Relaxed structures: P63/mmc LiO(0001) on R-3c Al2O3(01-12)

6 cells of LiO(0001) on 2 of Al2O3(01-12), with [01-10] along [01-1-1]; the film is strained by +2.1% and −4.8% in the plane and +0.4% along its normal. The learned potential PET-MAD placed the film on the substrate, for up to three pairs of terminations. DFT then relaxed up to 6 Å on each side of the interface, with the rest of the substrate held and the rest of the film rigid, and the same atoms of each slab alone.

The interface (40 Al, 60 Li and 120 O atoms), relaxed in r2SCAN+rVV10:
220
Lattice="0 5.1145 0 -9.4981 0 0 0 0 50.4" pbc="T T F"
O -6.357 1.017 7.359
O -1.608 1.017 7.359
O -5.515 3.575 7.361
O -0.766 3.575 7.361
Al -4.884 0.123 7.768
Al -0.135 0.123 7.768
Al -6.988 2.68 7.768
Al -2.239 2.68 7.768
O -8.568 1.597 8.274
O -3.819 1.597 8.274
O -8.053 4.154 8.274
O -3.304 4.154 8.274
Al -7.141 0.474 9.049
Al -2.392 0.474 9.049
Al -9.48 3.032 9.05
Al -4.731 3.032 9.05
O -6.388 2.291 9.498
O -1.639 2.291 9.498
O -5.484 4.849 9.499
O -0.735 4.849 9.499
O -7.86 0.562 10.775
O -3.111 0.562 10.775
O -8.762 3.118 10.776
O -4.013 3.118 10.776
Al -7.122 2.348 11.161
Al -2.373 2.348 11.161
Al -4.75 4.905 11.162
Al -0.001 4.905 11.162
O -5.669 1.233 11.869
O -0.92 1.233 11.869
O -6.203 3.791 11.869
O -1.454 3.791 11.869
Al -7.124 0.119 12.577
Al -2.375 0.119 12.577
Al -4.749 2.676 12.577
Al 0 2.676 12.577
O -7.851 1.909 12.932
O -3.102 1.909 12.932
O -8.771 4.466 12.932
O -4.022 4.466 12.932
O -6.396 0.206 14.277
O -1.647 0.206 14.277
O -5.476 2.763 14.277
O -0.727 2.763 14.277
Al -7.124 1.996 14.633
Al -2.375 1.996 14.633
Al -4.749 4.553 14.633
Al 0 4.553 14.633
O -8.578 0.881 15.341
O -3.829 0.881 15.341
O -8.044 3.438 15.341
O -3.295 3.438 15.341
Al -4.749 2.323 16.049
Al 0 2.323 16.049
Al -7.124 4.881 16.049
Al -2.375 4.881 16.049
O -6.396 1.556 16.404
O -1.647 1.556 16.404
O -5.476 4.114 16.404
O -0.727 4.114 16.404
O -8.771 2.411 17.749
O -4.022 2.411 17.749
O -7.851 4.968 17.749
O -3.102 4.968 17.749
Al -7.124 1.643 18.105
Al -2.375 1.643 18.105
Al -4.749 4.201 18.105
Al 0 4.201 18.105
O -5.67 0.525 18.801
O -0.922 0.528 18.806
O -6.205 3.085 18.795
O -1.456 3.082 18.806
Al -4.752 1.968 19.491
Al 0.001 1.971 19.522
Al -7.127 4.519 19.527
Al -2.376 4.522 19.512
O -7.867 1.193 19.896
O -3.104 1.204 19.899
O -8.761 3.745 19.907
O -4.027 3.755 19.896
O -5.521 2.028 21.144
O -0.7 2.044 21.221
O -6.427 4.59 21.215
O -1.622 4.581 21.173
Al -7.185 1.236 21.615
Al -2.338 1.312 21.589
Al -9.455 3.799 21.645
Al -4.821 3.833 21.594
O -3.856 0.124 22.327
O -3.324 2.708 22.349
O -8.581 0.138 22.395
O -8.056 2.693 22.46
Al -4.842 1.588 22.769
Al -2.312 4.234 22.846
Al -0.107 1.587 23.078
Al -7.066 4.234 23.21
O -6.324 0.786 23.326
O -1.711 0.789 23.284
O -5.498 3.253 23.333
O -0.856 3.333 23.389
Li -7.291 1.974 24.438
O -9.006 1.159 24.765
O -7.719 3.778 24.902
Li -1.594 2.501 24.985
Li -4.873 2.776 25.044
Li -9.487 4.352 25.034
O -3.283 1.812 25.68
O -1.648 4.151 25.877
O -4.802 4.282 25.938
O -6.243 1.711 25.977
O -0.204 1.685 25.987
Li -1.855 0.747 26.258
Li -7.947 0.991 26.295
O -8.011 4.269 26.302
Li -4.719 0.84 26.391
Li -6.404 3.537 26.432
Li -3.237 3.56 26.523
O -3.268 1.791 27.211
O -6.55 1.809 27.435
O -4.869 4.327 27.441
O -1.685 4.308 27.368
Li -3.295 0.08 28.39
Li -6.272 0.163 28.437
Li -4.903 2.624 28.375
Li -7.964 2.679 28.405
Li -1.853 2.691 28.393
Li -0.288 5.086 28.378
O -8.034 0.967 29.518
O -1.701 0.965 29.526
O -6.46 3.537 29.537
O -3.288 3.524 29.547
O -0.121 3.51 29.523
O -4.848 0.973 29.55
Li -6.45 1.778 30.295
Li -3.284 1.778 30.295
Li -0.118 1.778 30.295
Li -8.033 4.336 30.295
Li -4.867 4.336 30.295
Li -1.701 4.336 30.295
O -8.033 0.961 31.065
O -4.867 0.961 31.065
O -1.701 0.961 31.065
O -6.45 3.518 31.065
O -3.284 3.518 31.065
O -0.118 3.518 31.065
Li -6.45 0.087 32.193
Li -3.284 0.087 32.193
Li -0.118 0.087 32.193
Li -8.033 2.644 32.193
Li -4.867 2.644 32.193
Li -1.701 2.644 32.193
O -6.45 1.771 33.321
O -3.284 1.771 33.321
O -0.118 1.771 33.321
O -8.033 4.328 33.321
O -4.867 4.328 33.321
O -1.701 4.328 33.321
Li -8.033 0.954 34.09
Li -4.867 0.954 34.09
Li -1.701 0.954 34.09
Li -6.45 3.511 34.09
Li -3.284 3.511 34.09
Li -0.118 3.511 34.09
O -6.45 1.771 34.859
O -3.284 1.771 34.859
O -0.118 1.771 34.859
O -8.033 4.329 34.859
O -4.867 4.329 34.859
O -1.701 4.329 34.859
Li -6.45 0.088 35.987
Li -3.284 0.088 35.987
Li -0.118 0.088 35.987
Li -8.033 2.645 35.987
Li -4.867 2.645 35.987
Li -1.701 2.645 35.987
O -8.033 0.961 37.116
O -4.867 0.961 37.116
O -1.701 0.961 37.116
O -6.45 3.518 37.116
O -3.284 3.518 37.116
O -0.118 3.518 37.116
Li -6.45 1.778 37.885
Li -3.284 1.778 37.885
Li -0.118 1.778 37.885
Li -8.033 4.336 37.885
Li -4.867 4.336 37.885
Li -1.701 4.336 37.885
O -8.033 0.961 38.654
O -4.867 0.961 38.654
O -1.701 0.961 38.654
O -6.45 3.518 38.654
O -3.284 3.518 38.654
O -0.118 3.518 38.654
Li -6.45 0.082 39.778
Li -3.284 0.082 39.778
Li -0.118 0.082 39.778
Li -8.035 2.657 39.761
Li -4.869 2.657 39.761
Li -1.703 2.657 39.761
O -6.45 1.767 40.806
O -3.284 1.767 40.806
O -0.118 1.767 40.806
O -8.034 4.368 40.956
O -4.868 4.368 40.956
O -1.702 4.368 40.956
Li -8.032 1.058 41.62
Li -4.866 1.058 41.62
Li -1.7 1.058 41.62
Li -6.452 3.419 41.735
Li -3.286 3.419 41.735
Li -0.12 3.419 41.735
O -6.448 1.709 42.33
O -3.282 1.709 42.33
O -0.116 1.709 42.33
O -8.03 4.354 42.482
O -4.864 4.354 42.482
O -1.698 4.354 42.482
Li -6.45 0.068 43.088
Li -3.284 0.068 43.088
Li -0.118 0.068 43.088

The strained slab of P63/mmc LiO(0001) alone (60 Li and 60 O atoms), relaxed in r2SCAN+rVV10:
120
Lattice="0 5.1145 0 -9.4981 0 0 0 0 32" pbc="T T F"
Li -8.05 2.618 6.963
Li -4.884 2.617 6.963
Li -1.718 2.617 6.964
O -6.467 1.787 7.561
O -3.301 1.787 7.561
O -0.135 1.787 7.561
O -8.05 4.256 7.743
O -4.884 4.256 7.742
O -1.718 4.256 7.743
Li -8.051 0.849 8.333
Li -4.885 0.849 8.333
Li -1.718 0.849 8.333
Li -6.467 3.608 8.462
Li -3.301 3.608 8.462
Li -0.135 3.608 8.463
O -6.468 1.797 9.088
O -3.302 1.797 9.088
O -0.136 1.797 9.087
O -8.051 4.322 9.265
O -4.885 4.322 9.265
O -1.719 4.322 9.265
Li -6.469 0.093 10.327
Li -3.303 0.093 10.327
Li -0.137 0.093 10.327
Li -8.052 2.634 10.302
Li -4.886 2.634 10.302
Li -1.72 2.634 10.302
O -8.052 0.955 11.44
O -4.886 0.955 11.439
O -1.72 0.955 11.439
O -6.469 3.51 11.444
O -3.303 3.51 11.444
O -0.137 3.51 11.444
Li -6.469 1.768 12.2
Li -3.303 1.768 12.2
Li -0.137 1.768 12.2
Li -8.052 4.325 12.2
Li -4.886 4.325 12.2
Li -1.72 4.325 12.2
O -8.052 0.95 12.97
O -4.886 0.95 12.97
O -1.72 0.95 12.97
O -6.469 3.507 12.97
O -3.303 3.507 12.97
O -0.137 3.507 12.97
Li -6.469 0.077 14.098
Li -3.303 0.077 14.098
Li -0.137 0.077 14.098
Li -8.052 2.634 14.098
Li -4.886 2.634 14.098
Li -1.72 2.634 14.098
O -6.469 1.76 15.226
O -3.303 1.76 15.226
O -0.137 1.76 15.226
O -8.052 4.318 15.226
O -4.886 4.318 15.226
O -1.72 4.318 15.226
Li -8.052 0.943 15.995
Li -4.886 0.943 15.995
Li -1.72 0.943 15.995
Li -6.469 3.501 15.995
Li -3.303 3.501 15.995
Li -0.137 3.501 15.995
O -6.469 1.761 16.764
O -3.303 1.761 16.764
O -0.137 1.761 16.764
O -8.052 4.318 16.764
O -4.886 4.318 16.764
O -1.72 4.318 16.764
Li -6.469 0.077 17.892
Li -3.303 0.077 17.892
Li -0.137 0.077 17.892
Li -8.052 2.634 17.892
Li -4.886 2.634 17.892
Li -1.72 2.634 17.892
O -8.052 0.95 19.021
O -4.886 0.95 19.021
O -1.72 0.95 19.021
O -6.469 3.508 19.021
O -3.303 3.508 19.021
O -0.137 3.508 19.021
Li -6.469 1.768 19.79
Li -3.303 1.768 19.79
Li -0.137 1.768 19.79
Li -8.052 4.325 19.79
Li -4.886 4.325 19.79
Li -1.72 4.325 19.79
O -8.052 0.95 20.559
O -4.886 0.95 20.559
O -1.72 0.95 20.559
O -6.469 3.507 20.559
O -3.303 3.507 20.559
O -0.137 3.507 20.559
Li -6.469 0.072 21.683
Li -3.303 0.072 21.683
Li -0.137 0.072 21.683
Li -8.054 2.646 21.666
Li -4.888 2.646 21.666
Li -1.722 2.646 21.666
O -6.469 1.756 22.71
O -3.303 1.756 22.71
O -0.137 1.756 22.71
O -8.053 4.358 22.861
O -4.887 4.358 22.861
O -1.721 4.358 22.861
Li -8.05 1.048 23.525
Li -4.884 1.048 23.525
Li -1.718 1.048 23.525
Li -6.471 3.409 23.64
Li -3.305 3.409 23.64
Li -0.139 3.409 23.64
O -6.467 1.699 24.235
O -3.301 1.699 24.235
O -0.135 1.699 24.235
O -8.049 4.343 24.387
O -4.883 4.343 24.387
O -1.717 4.343 24.387
Li -6.469 0.057 24.993
Li -3.303 0.057 24.993
Li -0.137 0.057 24.993
